Relaxed structures: amorphous Hf72Mg23Nb5 oxide

A learned potential made each cell by melting and quenching, and DFT then relaxed it at 0 K.

A cell of the glass, with its volume free (Hf26Mg8Nb2O65), relaxed in r2SCAN+rVV10:
101
Lattice="10.744 0 0 0 10.744 0 0 0 10.744" pbc="T T T"
O 7.602 5.077 0.064
O 3.985 0.647 0.193
O 2.697 3.483 0.276
O 3.764 8.661 0.266
O 0.28 3.487 0.468
O 6.342 9.799 0.46
O 4.583 5.722 0.762
Mg 8.236 9.213 0.823
O 1.348 8.356 0.995
O 10.257 1.163 1.129
Hf 9.204 4.183 1.057
Hf 4.404 3.773 1.313
O 10.034 5.98 1.313
Hf 5.48 0.413 1.512
Hf 1.537 2.087 1.529
Hf 3.136 7.055 1.472
O 6.036 2.432 1.624
Hf 6.405 6.356 1.683
O 1.824 0.028 1.84
O 9.857 9.565 2.035
O 7.825 7.695 2.151
O 3.371 2.363 2.402
O 8.813 2.845 2.564
O 7.874 5.104 2.63
O 7.578 0.338 2.729
O 2.528 5.579 2.678
O 4.99 7.408 2.662
Nb 0.83 9.268 2.732
Hf 9.518 0.872 2.955
O 5.459 4.64 2.987
Hf 9.261 6.641 3.15
O 0.538 2.325 3.237
O 2.608 8.369 3.205
Hf 6.981 3.195 3.28
O 4.72 10.419 3.266
O 0.239 7.628 3.655
O 10.526 5.111 3.841
Mg 3.906 1.481 3.996
Hf 4.366 8.54 4.241
O 0.195 10.468 4.18
O 5.921 1.826 4.31
Hf 1.579 6.138 4.36
Mg 6.562 10.739 4.39
Hf 10.605 3.418 4.949
O 6.299 8.904 4.926
O 9.255 1.636 4.955
O 4.072 3.277 4.989
Hf 4.907 5.169 4.976
O 3.625 6.644 4.956
O 8.53 6.797 5.038
O 6.842 3.944 5.246
O 1.693 4.322 5.351
O 3.266 1.044 5.75
O 6.174 6.386 6.008
Hf 10.516 0.437 6.124
O 3.586 9.116 6.076
O 0.906 2.045 6.228
Hf 7.482 7.971 6.226
Hf 5.704 2.553 6.262
Mg 7.967 5.147 6.274
O 1.323 6.817 6.316
O 6.118 0.485 6.356
O 9.734 4.429 6.431
Hf 2.708 2.986 6.526
O 8.583 9.745 6.79
O 4.644 4.419 6.935
O 0.652 9.591 7.022
Hf 4.213 10.717 7.189
Mg 10.623 5.938 7.387
Hf 2.289 8.137 7.478
O 9.069 7.204 7.643
O 4.155 1.962 7.81
Mg 5.286 6.093 7.784
O 9.658 1.097 7.873
O 7.049 2.343 7.86
Hf 7.583 0.37 7.963
O 7.137 5.098 8.212
O 6.657 7.807 8.178
O 2.077 3.84 8.349
O 3.981 7.42 8.412
Hf 10.01 9.007 8.487
O 3.024 9.914 8.647
O 5.774 10.324 8.61
O 0.819 7.699 8.805
O 10.414 5.299 9.358
Hf 7.949 6.658 9.358
Hf 6.984 3.542 9.487
O 8.554 10.462 9.637
Mg 3.515 2.179 9.663
Hf 5.26 8.681 9.662
O 0.328 10.05 9.844
Hf 10.197 1.176 9.908
Nb 1.338 4.537 9.928
O 1.556 1.383 10.135
O 5.159 3.318 10.15
O 9.205 7.977 10.193
O 8.642 2.715 10.259
O 2.02 6.082 10.642
O 6.437 7.294 10.574
Hf 2.261 10.085 10.615
Mg 0.208 7.115 10.676

A cell of the glass, with its volume free (Hf25Mg8Nb2O63), relaxed in r2SCAN+rVV10:
98
Lattice="10.6413 0 0 0 10.6413 0 0 0 10.6413" pbc="T T T"
Mg 3.562 7.146 0.021
Hf 2.629 10.346 0.044
Hf 0.429 6.039 0.271
O 3.476 3.53 0.41
Mg 1.61 2.794 0.566
O 9.553 10.114 0.643
O 1.013 0.992 0.684
O 7.19 3.391 0.698
O 0.255 4.145 0.82
O 8.84 5.965 0.787
O 2.325 5.957 1.176
O 4.505 8.425 1.297
Hf 9.035 8.246 1.412
O 6.653 10.398 1.491
Hf 8.989 4.062 1.564
O 5.094 5.426 1.592
Hf 6.984 1.658 1.961
O 8.99 2.072 2.077
O 0.034 7.17 2.125
O 2.845 10.437 2.055
Mg 10.147 0.459 2.27
Hf 3.255 4.581 2.289
O 5.196 2.476 2.442
O 2.152 2.829 2.55
O 7.395 7.649 2.54
Mg 3.526 1.431 2.895
Hf 3.701 8.91 3.043
O 8.985 9.567 3.039
O 7.543 4.638 3.056
Hf 6.201 6.133 3.123
O 10.076 4.453 3.342
Hf 7.007 9.508 3.475
O 7.281 0.942 3.835
O 4.962 10.377 3.752
O 0.542 0.961 3.868
O 1.921 4.855 3.926
Hf 0.647 6.556 3.934
O 2.721 7.318 3.935
O 5.363 7.872 3.99
Hf 0.693 3.008 4.143
O 4.525 4.844 4.059
Mg 5.396 3.069 4.316
O 0.47 8.339 4.714
O 2.65 9.816 4.845
O 3.721 2.098 4.867
Hf 8.493 4.548 4.943
O 9.506 2.734 5.105
O 6.922 6.115 5.121
Hf 0.429 10.214 5.336
O 6.94 3.281 5.384
O 9.947 5.953 5.362
O 7.238 9.013 5.485
Hf 4.229 0.277 5.613
Hf 7.968 1.528 5.712
Hf 3.154 4.883 5.669
Hf 2.761 8 5.927
O 1.422 3.542 6.017
Nb 6.074 7.629 5.972
O 9.227 10.572 5.999
O 1.725 6.216 6.237
O 6.064 0.713 6.288
O 4.569 8.95 6.378
O 4.351 6.46 6.469
O 1.215 1.005 6.567
O 1.437 8.909 7.036
O 8.795 4.458 7.055
Hf 10.509 5.662 7.344
Nb 2.25 2.263 7.389
O 3.494 3.868 7.364
Mg 8.223 9.429 7.381
O 3.796 1.09 7.523
O 7.765 1.849 7.717
O 6.943 7.421 7.655
O 9.661 7.387 7.769
Hf 5.774 1.071 8.297
Mg 5.307 6.469 8.429
O 9.671 9.895 8.597
Hf 8.05 3.55 8.776
Hf 0.609 8.665 8.816
O 6.806 10.124 8.806
O 1.606 2.84 9.031
O 1.32 6.052 8.979
O 5.936 2.858 9.14
Mg 2.689 4.583 9.115
O 1.366 10.604 9.123
O 9.616 5.129 9.209
O 6.849 5.291 9.323
Hf 8.328 6.737 9.356
O 4.757 8.066 9.354
O 4.228 5.525 9.628
Hf 10.186 0.701 9.883
O 9.276 2.463 9.866
O 4.503 0.258 10.04
O 10.059 7.705 10.238
O 2.034 8.467 10.372
Hf 5.835 9.265 10.419
Hf 5.38 4.18 10.59
O 7.509 8.111 10.571

A cell of the glass, with its volume free (Hf26Mg8Nb2O65), relaxed in r2SCAN+rVV10:
101
Lattice="10.7107 0 0 0 10.7107 0 0 0 10.7107" pbc="T T T"
O 5.302 4.863 0.125
O 10.099 10.681 0.058
Hf 1.556 6.416 0.16
O 8.37 5.779 0.545
O 3.565 7.034 0.698
O 0.301 2.52 0.923
Hf 9.779 4.248 0.929
O 4.761 1.369 1.027
O 4.66 9.422 1.041
Mg 2.15 3.403 1.207
Hf 0.282 9.246 1.23
O 6.124 7.142 1.414
O 2.196 9.966 1.397
O 7.311 10.26 1.393
O 0.903 4.962 1.539
O 9.17 8.285 1.784
Nb 5.02 5.453 1.882
O 1.366 7.536 1.944
O 3.872 3.917 2.205
Hf 5.608 0.134 2.346
Hf 7.878 6.644 2.352
Hf 3.325 8.351 2.37
O 9.126 2.896 2.458
Hf 0.071 1.684 2.807
O 6.59 5.032 2.764
O 10.388 10.422 2.804
O 1.916 2.246 2.876
O 9.471 5.363 2.859
Hf 8.43 9.808 3.141
Mg 0.762 6.053 3.22
O 4.118 6.666 3.194
O 7.101 0.502 3.67
O 7.41 8.162 3.722
O 4.798 9.391 3.688
O 4.408 1.239 4.083
Hf 3.232 3.096 4.133
O 2.318 8.783 4.133
O 2.162 4.96 4.199
Hf 8.962 3.884 4.274
O 10.589 7.315 4.496
O 10.313 2.385 4.625
O 7.283 3.133 4.921
Mg 3.82 5.928 4.95
O 1.409 0.331 5.034
O 7.923 5.607 4.999
O 9.329 9.925 5.085
Hf 3.406 10.329 5.093
Mg 6.32 1.452 5.171
O 4.654 4.066 5.186
Hf 0.588 9.111 5.24
Hf 6.159 8.34 5.334
O 5.56 6.512 5.739
O 2.135 2.839 5.878
O 10.234 4.799 5.926
Hf 6.41 4.629 6.012
Mg 1.524 4.789 6.002
Hf 9.333 6.669 5.984
O 6.76 10.254 6.157
Hf 0.438 1.624 6.373
O 4.573 9.084 6.381
O 7.768 7.955 6.514
O 3.812 0.74 6.682
O 2.968 6.13 6.684
O 10.347 8.221 6.83
O 1.975 9.091 6.805
O 6.174 1.917 7.098
Hf 8.619 9.749 7.073
O 9.447 2.518 7.175
O 10.508 10.675 7.406
Mg 3.166 2.28 7.63
Mg 3.464 8.009 7.583
Hf 5.391 0.039 7.716
O 7.418 4.278 7.692
O 1.35 4.716 7.944
O 9.229 6.155 8
O 1.228 2.137 8.17
Hf 10.147 4.326 8.169
Hf 7.683 2.388 8.348
O 4.207 3.797 8.369
Nb 3.201 5.383 8.478
Hf 0.713 8.94 8.473
O 7.529 0.198 8.568
O 4.592 6.703 8.767
O 9.288 8.928 8.879
O 2.038 7.301 8.96
O 4.436 1.266 9.107
O 4.519 9.411 9.159
O 1.717 10.374 9.503
O 9.525 3.006 9.679
Hf 8.993 7.054 9.759
Hf 0.575 1.455 9.927
O 7.2 8.046 9.897
O 10.526 5.397 10.003
O 6.715 2.603 10.06
O 2.625 4.792 10.248
Hf 4.861 2.927 10.327
Hf 5.277 7.826 10.345
Mg 8.148 10.011 10.289
O 0.125 7.921 10.378
Hf 3.478 0.056 10.543
O 2.496 1.913 10.611

A cell of the glass, with its volume free (Hf26Mg9Nb2O66), relaxed in r2SCAN+rVV10:
103
Lattice="10.7139 0 0 0 10.7139 0 0 0 10.7139" pbc="T T T"
O 5.12 5.639 0.137
Mg 1.511 7.075 0.151
Hf 10.125 1.549 0.524
O 2.515 5.348 0.49
Hf 7.606 9.928 0.542
O 3.455 0.113 0.611
O 7.122 3.158 0.557
Mg 8.62 4.377 0.58
O 3.349 8.029 0.745
O 1.26 2.507 0.87
O 6.083 0.829 1.07
O 6.081 8.529 1.068
O 10.227 5.246 1.348
O 7.681 6.39 1.581
O 8.615 0.513 1.717
Mg 3.833 6.358 1.66
Mg 9.578 7.061 1.842
Hf 1.949 9.366 1.855
O 0.37 10.703 1.905
O 9.416 2.805 1.97
O 0.754 7.636 1.999
O 8.519 8.796 2.252
Hf 4.366 1.169 2.42
Hf 7.327 2.203 2.366
O 5.482 3.009 2.919
O 2.982 2.603 3.039
Hf 6.84 7.705 3.011
O 7.786 4.106 3.14
O 5.179 6.397 3.064
Hf 10.028 4.348 3.164
O 2.989 10.62 3.185
O 2.859 7.848 3.331
Hf 9.609 10.334 3.319
O 5.962 0.578 3.412
O 1.373 5.059 3.682
O 9.762 6.385 3.727
Hf 6.04 4.711 3.936
O 8.282 1.242 4.009
Hf 1.037 7.103 4.049
O 0.355 2.792 4.133
O 5.781 8.927 4.241
O 0.513 9.122 4.2
Nb 2.194 3.415 4.425
O 7.269 6.451 4.485
Mg 1.756 0.023 4.946
O 3.915 4.426 4.947
Hf 4.064 8.126 4.897
O 8.451 9.428 4.902
Hf 6.771 0.005 5.101
O 10.415 0.493 5.056
O 9.323 4.221 5.189
Hf 9.426 2.204 5.404
O 2.31 1.906 5.742
Hf 8.861 6.126 5.673
O 3.343 9.725 5.745
O 5.173 1.35 5.799
O 6.58 4.265 5.793
O 2.44 6.827 5.789
O 10.627 7.221 5.848
O 4.998 6.776 6.164
Hf 10.107 9.265 6.297
O 7.721 1.481 6.401
O 1.779 4.345 6.589
Nb 3.834 5.449 6.618
O 5.934 9.787 6.839
O 0.976 10.346 6.876
Hf 6.123 2.751 6.965
Hf 4.189 0.188 7.168
O 8.212 7.47 7.186
O 10.146 2.386 7.331
O 9.83 5.424 7.45
Hf 1.427 2.51 7.492
Hf 0.972 6.259 7.521
O 8.813 10.056 7.653
O 4.691 4.195 7.84
O 0.264 8.221 8.066
Hf 7.179 8.892 8.127
Mg 8.763 1.21 8.204
O 2.66 1.071 8.306
O 2.953 6.018 8.314
O 5.199 1.526 8.352
O 7.433 2.863 8.522
Mg 8.995 4.074 8.578
O 3.442 9.439 8.656
Hf 1.408 9.828 8.789
Mg 9.412 6.973 8.937
O 2.041 3.46 9.196
O 5.69 7.79 9.152
O 0.479 6.102 9.505
O 6.241 10.253 9.65
O 0.639 0.811 9.661
O 8.139 5.559 9.673
Hf 3.757 4.648 9.785
Hf 6.312 1.837 10.023
O 8.231 8.347 9.992
O 8.387 0.803 10.069
O 9.867 3.254 10.094
Hf 2.522 1.725 10.348
Hf 4.562 9.108 10.301
Hf 6.779 6.688 10.546
O 4.304 2.76 10.552
O 1.235 9.031 10.589
Mg 0.747 4.369 10.703

A cell of the glass, with its volume free (Hf26Mg8Nb2O65), relaxed in r2SCAN+rVV10:
101
Lattice="10.8038 0 0 0 10.8038 0 0 0 10.8038" pbc="T T T"
O 5.391 9.511 0.031
Hf 10.014 0.041 0.071
O 7.63 2.067 0.146
O 1.264 0.259 0.341
O 4.057 6.538 0.259
Hf 6.597 0.285 0.522
O 9.537 4.607 0.473
O 9.678 7.354 0.618
Mg 5.713 3.336 0.911
Hf 2.919 5.018 1.191
Hf 8.182 6.236 1.395
Hf 4.575 8.095 1.367
Hf 8.805 3.14 1.495
O 6.704 7.829 1.528
O 9.681 1.294 1.582
O 10.641 9.577 1.625
O 2.651 1.598 1.717
O 7.235 4.365 1.71
Hf 0.582 7.639 1.737
O 5.55 1.518 1.817
O 3.113 9.39 1.811
O 4.292 3.971 2.216
O 1.647 3.948 2.43
O 7.188 10.34 2.389
Hf 1.624 10.563 2.383
O 2.495 6.484 2.527
O 10.481 6.15 2.824
Mg 9.107 0.083 3.055
O 4.881 7.457 3.277
Hf 3.143 2.683 3.391
O 9.592 3.419 3.409
O 7.906 6.678 3.412
Hf 6.91 8.502 3.527
O 1.201 8.605 3.502
Hf 6.105 0.858 3.605
Hf 0.337 4.629 3.834
O 0.089 0.179 3.878
O 8.835 9.16 3.986
O 2.747 0.596 4.094
O 7.926 1.438 4.103
O 5.37 9.925 4.228
Hf 3.547 6.37 4.396
O 4.943 2.227 4.501
O 1.435 2.8 4.744
O 3.512 4.247 4.753
O 7.236 4.393 4.793
Hf 10.594 8.951 4.897
Hf 8.608 2.938 5.285
Hf 8.064 6.199 5.326
Hf 3.55 9.862 5.329
O 1.532 5.608 5.377
O 5.16 5.77 5.503
O 6.83 7.848 5.512
Hf 0.82 0.924 5.624
O 9.704 4.778 5.625
Hf 5.492 3.775 5.692
O 9.836 7.308 5.822
O 3.768 7.872 5.784
O 1.593 9.82 5.864
O 10.032 2.021 6.304
O 10.041 10.237 6.413
Hf 2.316 3.61 6.471
O 7.058 2.751 6.739
O 4.35 10.639 6.861
Hf 0.16 6.009 6.967
Hf 5.45 7.216 6.976
O 1.763 1.823 7.17
O 4.171 3.483 7.227
O 7.123 5.897 7.239
O 7.489 0.175 7.705
O 0.937 4.277 7.752
O 1.249 7.248 8.016
Nb 9.084 10.079 8.026
Mg 10.716 2.415 8.143
O 4.232 6.085 8.26
O 5.941 8.562 8.359
O 8.642 8.36 8.491
Hf 7.514 2.033 8.71
O 9.043 3.478 8.683
O 9.857 5.948 8.708
Hf 4.802 10.196 8.737
Mg 4.611 4.241 8.942
Hf 7.939 5.171 8.908
O 9.46 1.032 9.047
O 3.351 8.81 9.073
O 6.446 3.811 9.342
Hf 2.714 6.933 9.349
O 10.729 9.682 9.263
O 3.145 0.598 9.472
O 5.845 0.981 9.526
Mg 10.367 7.715 9.551
Mg 0.08 4.532 9.811
Mg 1.829 9.74 9.794
O 0.889 2.639 9.959
Mg 7.165 8.329 9.988
O 7.351 6.385 10.334
O 1.765 5.348 10.37
O 3.735 3.37 10.54
Nb 2.449 1.875 10.59
O 8.175 10.019 10.559
O 1.436 7.944 10.72

A cell of the glass, with its volume free (Hf26Mg8Nb2O65), relaxed in r2SCAN+rVV10:
101
Lattice="10.7173 0 0 0 10.7173 0 0 0 10.7173" pbc="T T T"
O 10.391 4.248 0.016
O 2.571 1.268 0.244
O 7.62 3.457 0.451
O 4.541 4.122 0.527
Hf 6.232 0.056 0.577
O 5.303 1.813 0.938
O 8.519 5.908 0.99
O 5.934 6.257 1.061
Hf 3.106 10.093 1.098
O 2.308 4.717 1.281
Hf 0.64 7.947 1.255
Hf 9.705 10.627 1.296
Hf 3.954 5.918 1.434
Mg 7.468 7.471 1.373
Hf 3.373 2.663 1.479
O 1.006 10.061 1.739
Hf 0.445 4.366 1.96
O 5.023 9.839 2.05
O 2.535 8.031 2.073
Hf 7.548 4.5 2.248
O 7.639 10.598 2.202
O 9.499 8.741 2.296
O 0.193 6.35 2.359
O 3.297 0.817 2.638
O 1.509 2.73 2.573
O 10.034 1.09 2.894
O 9.353 3.989 3.032
O 7.074 2.686 3.073
Mg 1.318 0.834 3.173
O 7.234 7.488 3.237
O 3.992 3.4 3.308
O 4.206 6.473 3.344
Hf 8.014 9.257 3.693
O 6.45 5.065 3.837
Hf 4.704 10.678 3.945
Hf 8.706 2.069 3.983
O 1.302 4.762 4.102
Hf 2.876 7.789 4.21
Mg 10.595 6.118 4.348
Mg 5.676 3.375 4.462
Hf 5.851 6.821 4.535
O 3.112 9.712 4.513
Nb 2.517 3.455 4.576
O 6.057 9.234 4.68
O 8.235 0.263 4.842
O 1.967 1.611 4.889
O 1.101 7.481 4.938
O 5.307 1.501 5.128
O 8.914 8.363 5.402
O 9.986 2.547 5.529
O 4.066 4.204 5.659
O 4.269 7.524 5.651
O 9.258 5.575 5.778
O 7.265 3.187 5.886
O 0.152 10.508 6.061
Mg 0.77 8.669 6.349
O 6.818 6.837 6.393
O 1.866 3.434 6.522
Hf 0.883 1.623 6.629
Hf 8.93 10.186 6.571
Mg 5.58 8.781 6.736
Hf 8.969 3.675 6.848
Nb 8.619 6.985 6.927
Hf 6.077 1.717 7.034
O 4.964 0.023 7.259
O 8.018 1.164 7.279
Hf 3.423 4.353 7.594
O 7.486 9.098 7.576
O 1.874 5.908 7.733
O 9.979 8.2 7.68
O 2.11 8.887 7.701
O 10.389 2.554 8.112
O 1.854 0.751 8.235
O 4.917 2.991 8.154
O 9.655 5.292 8.19
O 4.29 5.928 8.46
O 4.61 8.404 8.474
O 9.664 10.529 8.492
O 7.99 3.356 8.636
Hf 3.556 10.235 8.568
O 7.968 6.938 8.949
Hf 2.777 7.345 8.878
Mg 0.674 9.731 9.04
O 2.193 3.662 9.184
Hf 0.755 5.027 9.174
Hf 8.766 1.515 9.258
O 6.582 1.312 9.423
Hf 8.485 8.928 9.37
O 6.433 5.072 9.517
Mg 1.249 1.983 9.728
Hf 5.691 6.919 9.716
Hf 8.421 5.01 9.923
Hf 5.887 3.145 10.083
O 2.236 9.203 10.131
O 1.162 6.715 10.205
O 4.52 10.335 10.299
O 10.18 8.906 10.519
O 8.2 10.653 10.534
O 10.323 1.31 10.625
O 3.88 7.167 10.634
O 6.823 8.577 10.579
